Relaxed structures: Pa-3 PtAs2(100) on P63/mmc AgCoO2(10-10)

2 cells of PtAs2(100) on 2 of AgCoO2(10-10), with [010] along [1-210]; the film is strained by +2.1% and −4.8% in the plane and +1.2% along its normal. The learned potential PET-MAD placed the film on the substrate, for up to three pairs of terminations. DFT then relaxed up to 6 Å on each side of the interface, with the rest of the substrate held and the rest of the film rigid, and the same atoms of each slab alone.

The interface (36 Ag, 64 As, 36 Co, 72 O and 32 Pt atoms), relaxed in r2SCAN+rVV10:
240
Lattice="5.7059 0 0 0 12.2422 0 0 0 60.48" pbc="T T F"
Ag 1.428 3.066 7.398
Ag 4.281 3.066 7.398
O 1.424 0.986 7.483
O 4.277 0.986 7.483
O 1.43 5.143 7.483
O 4.283 5.143 7.483
Co 2.851 0.126 8.275
Co 5.704 0.126 8.275
Co 0.004 6.002 8.276
Co 2.857 6.002 8.276
O 1.431 7.076 9.023
O 4.284 7.076 9.023
Ag 1.428 9.185 8.988
Ag 4.281 9.185 8.988
O 1.425 11.293 9.022
O 4.277 11.293 9.022
O 2.852 0.925 9.927
O 5.705 0.925 9.927
Ag 0.001 3.063 9.865
Ag 2.854 3.063 9.865
O 0.003 5.202 9.924
O 2.856 5.202 9.924
Co 1.428 6.153 10.714
Co 4.281 6.153 10.714
Co 1.425 12.213 10.715
Co 4.278 12.213 10.715
O 0.003 7.086 11.536
O 2.856 7.086 11.536
Ag 0.002 9.183 11.498
Ag 2.854 9.183 11.498
O 0.001 11.277 11.535
O 2.853 11.277 11.535
O 1.427 0.945 12.347
O 4.28 0.945 12.347
Ag 1.427 3.061 12.336
Ag 4.28 3.061 12.336
O 1.428 5.177 12.347
O 4.281 5.177 12.347
Co 0 0 13.173
Co 2.853 0 13.173
Co 0 6.121 13.173
Co 2.853 6.121 13.173
O 1.427 7.08 13.996
O 4.279 7.08 13.996
Ag 1.427 9.182 13.996
Ag 4.279 9.182 13.996
O 1.427 11.283 13.996
O 4.279 11.283 13.996
O 0 0.959 14.82
O 2.853 0.959 14.82
Ag 0 3.061 14.82
Ag 2.853 3.061 14.82
O 0 5.162 14.82
O 2.853 5.162 14.82
Co 1.427 0 15.644
Co 4.279 0 15.644
Co 1.427 6.121 15.644
Co 4.279 6.121 15.644
O 0 7.08 16.467
O 2.853 7.08 16.467
Ag 0 9.182 16.467
Ag 2.853 9.182 16.467
O 0 11.283 16.467
O 2.853 11.283 16.467
O 1.427 0.959 17.291
O 4.279 0.959 17.291
Ag 1.427 3.061 17.291
Ag 4.279 3.061 17.291
O 1.427 5.162 17.291
O 4.279 5.162 17.291
Co 0 0 18.114
Co 2.853 0 18.114
Co 0 6.121 18.114
Co 2.853 6.121 18.114
O 1.427 7.08 18.938
O 4.279 7.08 18.938
Ag 1.427 9.182 18.938
Ag 4.279 9.182 18.938
O 1.427 11.283 18.938
O 4.279 11.283 18.938
O 0 0.959 19.762
O 2.853 0.959 19.762
Ag 0 3.061 19.762
Ag 2.853 3.061 19.762
O 0 5.162 19.762
O 2.853 5.162 19.762
Co 1.427 0 20.585
Co 4.279 0 20.585
Co 1.427 6.121 20.585
Co 4.279 6.121 20.585
O 0 7.08 21.409
O 2.853 7.08 21.409
Ag 0 9.182 21.409
Ag 2.853 9.182 21.409
O 0 11.283 21.409
O 2.853 11.283 21.409
O 1.427 0.959 22.232
O 4.279 0.959 22.232
Ag 1.427 3.061 22.232
Ag 4.279 3.061 22.232
O 1.427 5.162 22.232
O 4.279 5.162 22.232
Co 0 0 23.056
Co 2.853 0 23.056
Co 0 6.121 23.056
Co 2.853 6.121 23.056
O 1.426 7.086 23.887
O 4.279 7.083 23.898
Ag 1.439 9.172 23.9
Ag 4.275 9.175 23.897
O 1.428 11.262 23.865
O 4.279 11.269 23.88
O 2.85 5.143 24.642
O 5.703 5.142 24.648
O 0.009 0.919 24.709
O 2.851 0.92 24.707
Ag 2.884 3.03 24.741
Ag 0.001 3.029 24.791
Co 4.278 6.031 25.513
Co 1.418 6.054 25.492
Co 1.429 12.195 25.521
Co 4.283 12.231 25.539
Ag 0.003 9.083 26.328
O 2.876 11.289 26.427
O 5.686 11.29 26.416
O 2.841 6.891 26.472
O 5.699 6.886 26.478
Ag 2.893 9.1 26.455
O 4.263 4.806 26.915
O 1.434 4.92 26.922
O 1.432 0.938 27.086
O 4.282 1.054 27.103
Ag 1.595 2.937 27.245
Co 5.665 5.482 27.939
Co 2.896 5.59 27.892
Co 2.886 0.158 27.971
Co 5.671 0.161 27.967
Ag 4.906 2.965 28.65
Ag 1.325 8.471 28.599
Ag 4.524 9.415 28.799
O 1.417 11.516 28.821
O 1.401 6.122 28.983
O 4.264 11.671 28.988
O 4.222 5.756 29.111
As 2.949 2.222 30.236
As 3.024 8.36 30.505
As 1.483 5.343 30.605
As 1.492 11.347 30.583
Pt 0.766 3.046 31.04
Pt 3.668 12.229 31.138
Pt 3.684 6.109 31.212
Pt 0.805 9.146 31.242
As 0.174 0.763 31.747
As 4.241 3.711 31.737
As 0.171 6.873 31.869
As 4.293 9.898 31.861
As 3.053 0.697 33.399
As 1.441 3.757 33.403
As 3.057 6.809 33.461
As 1.456 9.886 33.501
Pt 3.67 3.01 34.104
Pt 0.825 6.076 34.146
Pt 0.828 12.218 34.113
Pt 3.683 9.151 34.166
As 0.19 2.29 34.836
As 4.314 11.475 34.845
As 4.31 5.319 34.854
As 0.19 8.397 34.88
As 3.042 2.286 36.439
As 1.451 5.348 36.439
As 3.042 8.407 36.439
As 1.451 11.469 36.439
Pt 0.819 3.011 37.16
Pt 3.672 6.071 37.162
Pt 0.819 9.132 37.16
Pt 3.672 12.192 37.162
As 0.19 0.671 37.879
As 4.301 3.731 37.879
As 0.19 6.793 37.879
As 4.301 9.852 37.879
As 3.041 0.674 39.475
As 1.445 3.735 39.474
As 3.041 6.795 39.475
As 1.445 9.856 39.474
Pt 3.668 3.012 40.193
Pt 0.818 6.072 40.194
Pt 3.668 9.133 40.193
Pt 0.818 12.193 40.194
As 0.187 2.291 40.915
As 4.302 5.35 40.916
As 0.187 8.412 40.915
As 4.302 11.472 40.916
As 3.042 2.286 42.509
As 1.451 5.348 42.508
As 3.042 8.407 42.509
As 1.451 11.469 42.508
Pt 0.819 3.011 43.229
Pt 3.672 6.071 43.232
Pt 0.819 9.132 43.229
Pt 3.672 12.192 43.232
As 0.19 0.671 43.948
As 4.301 3.731 43.948
As 0.19 6.793 43.948
As 4.301 9.852 43.948
As 3.041 0.674 45.545
As 1.445 3.735 45.543
As 3.041 6.795 45.545
As 1.445 9.856 45.543
Pt 3.668 3.012 46.262
Pt 0.818 6.072 46.264
Pt 3.668 9.133 46.262
Pt 0.818 12.193 46.264
As 0.187 2.291 46.984
As 4.302 5.35 46.986
As 0.187 8.412 46.984
As 4.302 11.472 46.986
As 3.032 2.276 48.581
As 1.457 5.336 48.58
As 3.032 8.397 48.581
As 1.457 11.457 48.58
Pt 0.816 3.03 49.296
Pt 3.671 6.09 49.298
Pt 0.816 9.151 49.296
Pt 3.671 12.211 49.298
As 0.198 0.709 49.975
As 4.288 3.77 49.977
As 0.198 6.83 49.975
As 4.288 9.891 49.977
As 3.06 0.651 51.705
As 1.424 3.711 51.708
As 3.06 6.772 51.705
As 1.424 9.832 51.708
Pt 3.723 3.003 52.195
Pt 0.758 6.065 52.192
Pt 3.723 9.124 52.195
Pt 0.758 12.186 52.192
As 0.146 2.152 53.053
As 4.336 5.213 53.057
As 0.146 8.273 53.053
As 4.336 11.334 53.057

The strained slab of Pa-3 PtAs2(100) alone (64 As and 32 Pt atoms), relaxed in r2SCAN+rVV10:
96
Lattice="5.7059 0 0 0 12.2422 0 0 0 35.84" pbc="T T F"
As 3.03 2.039 6.551
As 1.483 5.1 6.551
As 3.03 8.161 6.551
As 1.483 11.221 6.551
Pt 0.891 2.899 7.472
Pt 3.623 5.959 7.472
Pt 0.891 9.02 7.472
Pt 3.623 12.08 7.472
As 0.225 0.536 7.954
As 4.288 3.597 7.954
As 0.225 6.657 7.954
As 4.288 9.718 7.954
As 3.063 0.692 9.642
As 1.451 3.752 9.642
As 3.063 6.813 9.642
As 1.451 9.873 9.642
Pt 3.687 2.994 10.332
Pt 0.827 6.055 10.331
Pt 3.687 9.115 10.332
Pt 0.827 12.176 10.331
As 0.196 2.253 11.053
As 4.318 5.314 11.054
As 0.196 8.374 11.053
As 4.318 11.435 11.054
As 3.053 2.262 12.648
As 1.462 5.324 12.647
As 3.053 8.383 12.648
As 1.462 11.445 12.647
Pt 0.83 2.986 13.368
Pt 3.683 6.047 13.371
Pt 0.83 9.107 13.368
Pt 3.683 12.168 13.371
As 0.201 0.647 14.087
As 4.312 3.707 14.087
As 0.201 6.768 14.087
As 4.312 9.828 14.087
As 3.052 0.649 15.684
As 1.456 3.71 15.682
As 3.052 6.77 15.684
As 1.456 9.831 15.682
Pt 3.679 2.987 16.401
Pt 0.829 6.048 16.403
Pt 3.679 9.109 16.401
Pt 0.829 12.169 16.403
As 0.197 2.267 17.124
As 4.313 5.326 17.125
As 0.197 8.388 17.124
As 4.313 11.447 17.125
As 3.053 2.262 18.717
As 1.462 5.324 18.717
As 3.053 8.383 18.717
As 1.462 11.445 18.717
Pt 0.83 2.986 19.438
Pt 3.683 6.047 19.44
Pt 0.83 9.107 19.438
Pt 3.683 12.168 19.44
As 0.201 0.647 20.157
As 4.312 3.707 20.157
As 0.201 6.768 20.157
As 4.312 9.828 20.157
As 3.052 0.649 21.753
As 1.456 3.71 21.752
As 3.052 6.77 21.753
As 1.456 9.831 21.752
Pt 3.679 2.987 22.471
Pt 0.829 6.048 22.472
Pt 3.679 9.109 22.471
Pt 0.829 12.169 22.472
As 0.197 2.267 23.193
As 4.313 5.326 23.194
As 0.197 8.388 23.193
As 4.313 11.447 23.194
As 3.043 2.251 24.79
As 1.468 5.312 24.789
As 3.043 8.372 24.79
As 1.468 11.433 24.789
Pt 0.827 3.005 25.505
Pt 3.682 6.065 25.506
Pt 0.827 9.126 25.505
Pt 3.682 12.186 25.506
As 0.209 0.685 26.184
As 4.299 3.745 26.186
As 0.209 6.806 26.184
As 4.299 9.866 26.186
As 3.071 0.626 27.913
As 1.435 3.686 27.916
As 3.071 6.747 27.913
As 1.435 9.807 27.916
Pt 3.734 2.979 28.404
Pt 0.769 6.04 28.401
Pt 3.734 9.1 28.404
Pt 0.769 12.161 28.401
As 0.157 2.127 29.262
As 4.347 5.189 29.265
As 0.157 8.248 29.262
As 4.347 11.31 29.265
